Relaxed point defects in OsBe5 (F-43m)

Each is one defect in a periodic cell, named by the atoms that it adds and removes. Nearby atoms may have rearranged, and its site needn't be the most stable one. Unless it was free, the lattice is the bulk crystal's, which may come from another functional.

One interstitial H atom (Be20HOs4), relaxed in r2SCAN with the lattice free:
25
Lattice="0.0015 0.0053 -5.9692 5.9692 0.0053 -0.0015 -0.0054 -6.003 0.0054" pbc="T T T"
Os 2.983 -2.975 -5.948
Be 3.758 -5.231 -5.222
Be 5.212 -3.756 -5.216
Be 0.746 -2.229 -5.203
Be 2.237 -0.74 -5.202
Be 1.449 -4.467 -4.473
Be 4.466 -1.441 -4.47
Be 5.218 -5.231 -3.762
Be 0.739 -0.744 -3.751
Be 3.732 -3.756 -3.736
Be 2.22 -2.235 -3.735
Os 2.987 -5.968 -2.991
Os 5.944 -2.975 -2.987
Be 0.683 -5.159 -2.24
Be 2.221 -3.726 -2.225
Be 3.731 -2.235 -2.224
Be 5.198 -0.74 -2.241
H 1.835 -0.226 -1.839
Be 4.469 -4.467 -1.453
Be 1.461 -1.744 -1.465
Be 5.199 -2.229 -0.75
Be 2.236 -5.159 -0.687
Be 0.735 -3.759 -0.739
Be 3.747 -0.744 -0.743
Os 0.017 -0.01 -0.021
